Relaxed structures from a DFT study of interstitial Cu at the Ga core of the 90° Shockley partial in GaAs (F-43m)

They can include metastable forms and reference structures, such as a clean host or a free molecule. Learned potentials proposed many of the starting structures, and made any amorphous part.

The defect in the dipole's cell (As288CuGa288, charge +3), relaxed in r2SCAN:
577
Lattice="19.6274 -19.6999 0.0151 21.968 19.6999 -0.0305 0 0 16.0337" pbc="T T T"
Ga 17.995 -12.704 0.007
As 10.979 -10.266 0.015
As 17.965 -10.245 0.008
As 24.877 -10.229 0.003
Ga 20.282 -9.427 0.006
As 20.318 -6.969 0.01
As 27.2 -6.985 0.005
Ga 29.503 -6.193 0.021
Ga 15.695 -6.143 0.01
Ga 22.636 -6.147 0.006
As 15.814 -3.682 0.015
As 22.757 -3.689 0.006
As 29.56 -3.738 0.013
Ga 18.18 -2.866 0.015
Ga 25.078 -2.861 -0.003
As 3.428 -0.431 0.018
As 18.502 -0.419 0.034
Ga 20.838 0.427 0.004
As 35.447 2.825 -0.001
As 21.137 2.872 0.003
As 14.372 3.028 -0.008
Ga 23.473 3.707 -0.003
Ga 37.755 3.713 -0.019
Ga 16.666 3.772 0.002
As 30.6 6.097 0.026
As 16.714 6.2 0.007
As 23.58 6.16 -0.002
Ga 32.938 6.944 -0.006
Ga 19.013 7 -0.001
Ga 25.911 6.966 0
As 12.133 9.431 -0.013
As 19.024 9.444 0.002
As 25.943 9.427 -0.006
Ga 14.433 10.22 0.026
Ga 28.269 10.237 0.004
Ga 21.322 10.264 -0.009
As 21.278 12.719 -0.014
As 28.241 12.705 -0.018
Ga 16.69 13.47 -0.011
Ga 23.579 13.534 -0.022
Ga 18.851 16.801 -0.027
Ga 30.586 3.612 0.082
As 14.405 12.655 0.069
Ga 31.872 -3.012 0.214
Ga 14.006 0.637 0.223
As 32.433 -0.624 0.721
Ga 11.711 0.75 1.086
As 34.727 -0.616 1.734
As 12.204 -3.557 1.904
As 28.787 -0.475 1.948
Ga 24.32 0.427 1.937
As 10.978 2.985 1.864
Ga 6.494 3.772 1.932
As 16.984 -16.813 2.005
Ga 19.282 -15.975 2.006
As 19.166 -13.526 2.008
As 26.049 -13.497 1.989
Ga 14.467 -12.748 2.012
Ga 21.466 -12.701 2.004
As 14.463 -10.264 2.009
As 21.435 -10.25 2.007
As 28.309 -10.256 1.999
Ga 30.616 -9.496 2.004
Ga 9.814 -9.421 2.022
Ga 16.796 -9.433 2.015
Ga 23.736 -9.425 2.007
As 30.604 -7.073 2.01
As 16.834 -6.963 2.024
As 23.766 -6.976 2.008
As 9.823 -6.927 2.004
Ga 19.172 -6.151 2.017
Ga 26.07 -6.169 2.005
Ga 12.163 -6.063 1.963
As 5.004 -3.703 2.006
As 19.297 -3.69 2.025
As 26.162 -3.715 2.001
Ga 35.106 -3.034 2.005
Ga 7.342 -2.932 2.018
Ga 21.637 -2.857 2.008
Ga 28.467 -2.931 2.014
Ga 14.653 -2.835 2
As 6.965 -0.456 2.011
As 21.959 -0.41 1.995
Ga 39.274 0.436 1.963
Ga 4.501 0.49 2.007
As 4.231 2.919 1.985
As 17.707 2.879 2.014
As 24.633 2.871 1.99
Ga 34.154 3.568 2.004
Ga 20.024 3.705 2.01
Ga 27.008 3.664 1.997
Ga 13.233 3.877 1.958
As 27.085 6.132 1.998
As 34.1 6.068 1.99
As 20.125 6.158 2.005
As 13.275 6.279 1.998
Ga 29.434 6.928 2.037
Ga 8.708 7.017 1.957
Ga 15.588 7.01 2.011
Ga 22.436 6.985 2.002
As 15.585 9.438 2.026
As 22.468 9.442 1.999
As 29.458 9.415 2.009
Ga 17.878 10.252 2.008
Ga 24.783 10.256 1.996
As 17.834 12.696 2.005
As 24.75 12.718 1.987
Ga 20.119 13.527 1.992
Ga 27.068 13.527 1.988
As 20.008 15.98 1.978
Ga 22.286 16.816 1.971
As 21.97 19.275 1.972
Ga 32.89 -6.295 2.116
As 15.129 -0.408 2.098
Ga 17.461 0.431 2.064
As 31.708 2.769 2.135
As 32.853 -3.867 2.24
Cu 9.456 0.069 2.193
Ga 31.032 0.395 2.451
As 11.348 -0.343 3.701
As 38.08 -0.428 3.905
Ga 27.641 0.404 3.902
Ga 35.692 0.416 3.872
Ga 9.911 3.789 3.919
As 20.443 -16.817 4.008
Ga 22.719 -15.966 4.019
As 15.674 -13.541 4.011
As 22.614 -13.526 4.011
Ga 17.993 -12.713 4.011
Ga 24.902 -12.707 4.005
As 10.978 -10.277 4.022
As 17.967 -10.255 4.013
As 24.865 -10.267 4.008
Ga 27.159 -9.469 4.003
Ga 13.298 -9.403 4.005
Ga 20.284 -9.435 4.011
As 20.323 -6.979 4.013
As 27.157 -7.04 4.009
As 13.318 -6.908 3.99
Ga 29.466 -6.328 4.013
Ga 22.636 -6.151 4.01
Ga 8.65 -6.096 4.017
Ga 15.674 -6.117 4.026
As 29.457 -3.916 4.002
As 36.239 -3.764 4.028
As 22.754 -3.697 4.007
As 8.652 -3.591 4.012
As 15.764 -3.645 4.042
Ga 3.792 -2.899 4.006
Ga 18.152 -2.851 4.025
Ga 25.07 -2.875 4.001
Ga 11.068 -2.812 3.958
As 3.472 -0.434 4.001
As 25.34 -0.423 3.975
Ga 1.13 0.433 3.984
Ga 20.856 0.427 4.027
Ga 13.957 0.494 4.027
Ga 7.786 0.629 4.033
As 28.147 2.825 4.024
As 14.261 2.932 3.966
As 21.147 2.874 4.009
As 35.418 2.857 3.99
As 7.609 3.021 3.983
Ga 16.595 3.711 4.01
Ga 23.485 3.702 3.998
Ga 37.753 3.702 3.971
As 9.857 6.219 3.958
As 16.68 6.159 4.017
As 23.59 6.161 4.001
Ga 32.938 6.93 4.004
Ga 12.144 7.036 4.008
Ga 18.988 6.972 4.008
Ga 25.922 6.974 4
As 19.013 9.422 4.007
As 25.96 9.443 3.997
As 12.127 9.456 4.013
Ga 14.442 10.205 4.04
Ga 21.312 10.253 4.003
Ga 28.289 10.265 4.005
As 21.274 12.709 3.996
As 28.284 12.748 3.991
Ga 16.69 13.487 4.017
Ga 23.575 13.527 3.991
As 23.461 15.985 3.977
Ga 18.853 16.82 3.975
As 18.489 -0.405 4.089
Ga 30.569 3.604 4.13
As 30.594 6.089 4.07
As 14.422 12.631 4.079
Ga 31.666 -3.041 4.243
As 31.149 -0.638 4.771
As 28.845 -0.623 5.761
As 34.777 -0.48 5.919
Ga 39.252 0.426 5.915
Ga 10.864 0.644 5.851
As 21.987 19.285 5.947
As 16.963 -16.82 6.008
Ga 19.27 -15.987 6.012
As 19.158 -13.534 6.016
As 26.053 -13.491 6.016
Ga 14.504 -12.705 6.015
Ga 21.46 -12.709 6.019
As 21.427 -10.258 6.018
As 28.313 -10.252 6.004
As 14.481 -10.236 6.006
Ga 30.612 -9.469 6.035
Ga 9.813 -9.427 6.028
Ga 16.81 -9.424 6.015
Ga 23.728 -9.436 6.01
As 16.848 -6.963 6.013
As 23.752 -6.99 6.015
As 30.603 -7.044 6.041
As 9.819 -6.934 6.027
Ga 19.182 -6.15 6.015
Ga 26.056 -6.199 6.013
Ga 12.161 -6.086 6.011
As 26.122 -3.755 6.013
As 5.007 -3.705 6.008
As 19.307 -3.695 6.013
As 12.204 -3.586 6.009
Ga 28.422 -3.026 5.987
Ga 7.329 -2.888 5.997
Ga 21.646 -2.862 6.011
Ga 35.079 -2.942 6.014
As 6.923 -0.419 6.021
As 21.971 -0.416 6.018
Ga 4.559 0.442 5.992
Ga 24.296 0.438 5.998
As 4.249 2.889 5.995
As 17.683 2.877 6.02
As 24.615 2.881 6.009
As 10.978 3.031 5.977
Ga 20.014 3.696 6.008
Ga 26.974 3.693 6
Ga 34.235 3.686 6.033
Ga 6.496 3.778 6.035
Ga 13.299 3.797 6.015
As 34.153 6.147 6.007
As 13.27 6.22 6.008
As 20.121 6.153 6.012
As 27.073 6.152 6.012
Ga 8.715 7.016 5.975
Ga 15.579 6.992 6.029
Ga 22.437 6.978 6.005
Ga 29.417 6.956 6.046
As 15.582 9.424 6.043
As 22.469 9.436 6.005
As 29.451 9.433 6.019
Ga 17.879 10.235 6.013
Ga 24.785 10.251 6.002
As 17.844 12.677 6.009
As 24.753 12.714 5.994
Ga 20.122 13.534 5.998
Ga 27.069 13.528 5.994
As 20.012 15.991 5.982
Ga 22.293 16.825 5.981
Ga 32.9 -6.283 6.094
Ga 14.61 -2.784 6.054
Ga 17.273 0.441 6.064
As 31.908 2.822 6.148
As 32.867 -3.852 6.172
As 14.815 -0.316 6.181
Ga 32.55 0.442 6.456
As 10.202 -0.453 7.876
As 25.496 -0.421 7.938
Ga 27.893 0.417 7.896
Ga 35.932 0.392 7.871
As 20.44 -16.82 8.011
Ga 22.722 -15.984 8.019
As 15.678 -13.53 8.022
As 22.624 -13.531 8.015
Ga 17.995 -12.704 8.023
Ga 24.901 -12.669 8.014
As 10.979 -10.266 8.037
As 17.965 -10.245 8.023
As 24.878 -10.23 8.014
Ga 13.309 -9.426 8.015
Ga 20.282 -9.426 8.022
Ga 27.181 -9.428 8.008
As 20.318 -6.969 8.024
As 27.199 -6.984 8.018
As 13.347 -6.949 7.996
Ga 8.592 -6.155 8.032
Ga 29.503 -6.193 8.038
Ga 15.694 -6.138 8.015
Ga 22.636 -6.147 8.02
As 36.231 -3.788 8.001
As 8.509 -3.689 8.033
As 15.813 -3.675 8.007
As 22.756 -3.689 8.019
As 29.56 -3.738 8.03
Ga 3.818 -2.872 8.022
Ga 10.842 -2.875 7.957
Ga 18.178 -2.863 8.016
Ga 25.078 -2.861 8.011
As 3.519 -0.409 8.029
As 18.494 -0.416 8.005
As 38.231 -0.435 7.95
Ga 1.144 0.427 7.994
Ga 20.832 0.429 7.993
As 35.447 2.826 8.014
As 7.641 2.923 8.009
As 21.135 2.874 8.014
As 28.182 2.854 7.981
As 14.374 3.016 8.039
Ga 23.471 3.708 8.01
Ga 37.756 3.714 7.997
Ga 9.877 3.83 8.014
Ga 16.66 3.772 8.035
As 30.6 6.096 8.045
As 9.848 6.246 7.984
As 16.718 6.202 8.032
As 23.58 6.162 8.014
Ga 32.937 6.944 8.013
Ga 12.149 7.017 8.016
Ga 19.015 7.003 8.02
Ga 25.911 6.969 8.017
As 12.137 9.437 8.012
As 19.028 9.447 8.021
As 25.945 9.431 8.012
Ga 14.437 10.224 8.049
Ga 28.27 10.242 8.023
Ga 21.326 10.27 8.01
As 21.285 12.725 8.003
As 28.243 12.711 8.008
Ga 16.692 13.472 8.006
Ga 23.587 13.543 7.999
As 23.482 16.002 7.985
Ga 18.852 16.802 7.989
Ga 7.922 0.475 8.073
Ga 30.585 3.612 8.099
As 14.406 12.658 8.087
Ga 31.872 -3.012 8.232
Ga 13.875 0.643 8.33
As 32.431 -0.623 8.739
Ga 11.675 0.638 9.468
As 34.727 -0.614 9.749
As 12.253 -3.593 9.907
Ga 24.316 0.428 9.946
As 16.986 -16.813 10.017
Ga 19.285 -15.977 10.018
As 19.168 -13.526 10.021
As 26.044 -13.487 10.004
Ga 14.468 -12.747 10.029
Ga 21.469 -12.703 10.018
As 14.463 -10.263 10.026
As 21.435 -10.251 10.021
As 28.304 -10.236 10.013
Ga 30.615 -9.489 10.026
Ga 9.814 -9.412 10.043
Ga 16.795 -9.43 10.028
Ga 23.735 -9.424 10.021
As 30.605 -7.067 10.028
As 16.833 -6.959 10.033
As 23.764 -6.974 10.023
As 9.828 -6.916 10.031
Ga 26.069 -6.167 10.018
Ga 12.177 -6.08 9.976
Ga 19.17 -6.146 10.028
As 5.025 -3.678 10.034
As 19.294 -3.685 10.032
As 26.159 -3.713 10.016
Ga 35.106 -3.032 10.021
Ga 21.635 -2.855 10.019
Ga 28.465 -2.93 10.03
Ga 14.692 -2.814 10.006
As 28.783 -0.474 9.965
As 21.954 -0.407 9.995
Ga 39.287 0.437 9.963
As 4.234 2.879 10.006
As 17.726 2.877 10.032
As 24.632 2.872 10.004
As 10.983 2.958 9.966
Ga 34.155 3.568 10.02
Ga 20.031 3.708 10.026
Ga 27.007 3.665 10.012
Ga 6.473 3.781 9.988
Ga 13.227 3.855 10.009
As 27.086 6.134 10.015
As 34.101 6.067 10.007
As 20.132 6.161 10.023
As 13.281 6.264 10.033
Ga 8.696 7.042 9.98
Ga 15.588 7.007 10.036
Ga 22.441 6.99 10.02
As 15.587 9.436 10.047
As 22.473 9.447 10.016
As 29.46 9.42 10.027
Ga 17.879 10.252 10.026
Ga 24.788 10.266 10.015
As 17.836 12.697 10.022
As 24.76 12.729 10.007
Ga 20.121 13.529 10.008
Ga 27.076 13.555 10.013
As 20.01 15.983 9.992
Ga 22.288 16.82 9.984
As 21.986 19.279 9.96
Ga 32.891 -6.292 10.134
Ga 7.34 -2.811 10.067
As 15.215 -0.401 10.083
Ga 4.643 0.436 10.055
Ga 17.506 0.424 10.054
Ga 29.434 6.931 10.054
As 7.025 -0.347 10.174
As 31.708 2.768 10.152
As 32.854 -3.864 10.257
Ga 31.029 0.396 10.469
As 11.792 -0.38 11.736
Ga 11.177 -2.771 11.95
As 38.089 -0.425 11.911
Ga 27.634 0.404 11.919
Ga 35.698 0.417 11.884
As 20.433 -16.818 12.022
Ga 22.713 -15.978 12.021
As 15.675 -13.539 12.027
As 22.612 -13.532 12.023
Ga 17.994 -12.711 12.024
Ga 24.895 -12.699 12.018
As 10.981 -10.276 12.038
As 17.966 -10.251 12.028
As 24.86 -10.26 12.024
Ga 27.152 -9.458 12.019
Ga 13.302 -9.401 12.025
Ga 20.284 -9.431 12.026
As 20.319 -6.974 12.029
As 27.153 -7.031 12.025
As 13.324 -6.91 12.011
Ga 29.464 -6.324 12.03
Ga 15.679 -6.116 12.04
Ga 22.634 -6.149 12.026
Ga 8.667 -6.029 12.035
As 29.456 -3.912 12.019
As 36.24 -3.762 12.044
As 22.749 -3.693 12.023
As 8.696 -3.511 12.031
Ga 3.776 -2.884 12.019
Ga 25.066 -2.874 12.018
Ga 18.162 -2.848 12.041
As 3.432 -0.427 11.993
As 25.33 -0.421 11.992
Ga 1.116 0.43 11.985
Ga 20.876 0.426 12.041
As 28.145 2.825 12.04
As 14.3 2.883 11.983
As 21.158 2.875 12.024
As 35.42 2.857 12.006
As 7.574 3.016 12
Ga 16.597 3.702 12.026
Ga 23.491 3.705 12.014
Ga 37.754 3.703 11.986
Ga 9.849 3.845 11.967
As 16.689 6.152 12.034
As 23.597 6.165 12.017
As 9.848 6.263 11.971
Ga 32.939 6.931 12.02
Ga 12.141 7.044 12.029
Ga 18.991 6.972 12.025
Ga 25.927 6.982 12.016
As 19.014 9.421 12.024
As 12.131 9.463 12.032
As 25.968 9.452 12.014
Ga 21.312 10.253 12.02
Ga 28.298 10.284 12.022
As 21.272 12.708 12.012
As 28.303 12.772 12.008
Ga 16.692 13.49 12.033
Ga 23.571 13.527 12.006
As 23.453 15.983 11.992
Ga 18.854 16.822 11.988
As 15.778 -3.647 12.054
As 18.527 -0.406 12.093
Ga 14.087 0.416 12.077
Ga 30.568 3.604 12.147
As 30.594 6.09 12.086
Ga 14.443 10.21 12.058
As 14.424 12.635 12.096
Ga 31.665 -3.038 12.26
Ga 8.047 0.627 12.252
As 31.147 -0.636 12.788
Ga 10.279 0.657 13.309
As 28.842 -0.621 13.778
As 34.782 -0.478 13.934
Ga 39.244 0.425 13.931
As 10.948 2.945 13.936
As 16.958 -16.821 14.025
Ga 19.264 -15.986 14.024
As 19.156 -13.533 14.033
As 26.038 -13.481 14.034
Ga 14.506 -12.703 14.034
Ga 21.458 -12.707 14.027
As 21.425 -10.256 14.033
As 14.481 -10.233 14.028
As 28.305 -10.236 14.022
Ga 30.609 -9.463 14.048
Ga 9.815 -9.419 14.039
Ga 16.811 -9.421 14.033
Ga 23.727 -9.435 14.029
As 16.847 -6.96 14.034
As 23.75 -6.988 14.033
As 9.828 -6.925 14.032
Ga 26.055 -6.198 14.034
Ga 12.17 -6.072 14.032
Ga 19.181 -6.148 14.036
As 26.12 -3.753 14.031
As 4.991 -3.716 14.014
As 19.305 -3.691 14.038
As 12.228 -3.576 14.035
Ga 28.42 -3.024 14.004
Ga 21.645 -2.86 14.033
Ga 35.081 -2.94 14.031
Ga 7.294 -2.849 14
As 6.713 -0.43 14.006
As 21.967 -0.413 14.047
Ga 4.443 0.433 14.021
Ga 24.293 0.438 14.021
As 4.221 2.89 14.011
As 17.705 2.874 14.033
As 24.616 2.881 14.028
Ga 13.244 3.74 13.983
Ga 20.026 3.697 14.025
Ga 26.975 3.693 14.018
Ga 34.237 3.686 14.049
Ga 6.469 3.79 14.005
As 34.155 6.147 14.023
As 13.262 6.181 14.012
As 20.127 6.153 14.028
As 27.075 6.154 14.028
Ga 8.698 7.036 13.98
Ga 15.564 6.977 14.036
Ga 22.44 6.977 14.021
As 22.469 9.434 14.021
As 29.455 9.437 14.033
Ga 17.873 10.229 14.028
Ga 24.783 10.248 14.017
As 17.84 12.672 14.025
As 24.747 12.708 14.008
Ga 20.117 13.53 14.014
Ga 27.06 13.524 14.003
As 20.004 15.988 13.999
Ga 22.283 16.823 13.993
As 21.972 19.284 13.955
As 30.602 -7.04 14.057
Ga 32.9 -6.28 14.11
Ga 14.642 -2.8 14.081
Ga 17.36 0.431 14.093
Ga 29.419 6.959 14.062
As 15.577 9.413 14.057
As 32.868 -3.85 14.188
As 14.973 -0.349 14.2
As 31.91 2.822 14.164
Ga 32.553 0.442 14.471
As 10.146 -0.424 15.672
Ga 27.893 0.417 15.915
Ga 35.933 0.391 15.892
Ga 7.837 0.457 15.931
Ga 9.855 3.825 15.917
As 20.426 -16.817 16.033
Ga 22.704 -15.968 16.015
As 15.678 -13.53 16.041
As 22.617 -13.521 16.033
Ga 24.898 -12.668 16.029
Ga 13.307 -9.42 16.037
Ga 27.181 -9.43 16.031
As 13.344 -6.939 16.022
Ga 8.593 -6.166 16.032
As 36.229 -3.79 16.018
As 8.509 -3.702 16.009
Ga 3.8 -2.89 16.025
Ga 10.823 -2.829 15.953
As 25.497 -0.421 15.96
As 38.232 -0.434 15.972
Ga 1.079 0.427 16.028
As 7.62 2.913 15.981
As 28.183 2.854 15.999
As 9.837 6.241 15.977
Ga 12.141 7.009 16.004
As 23.466 15.992 15.999
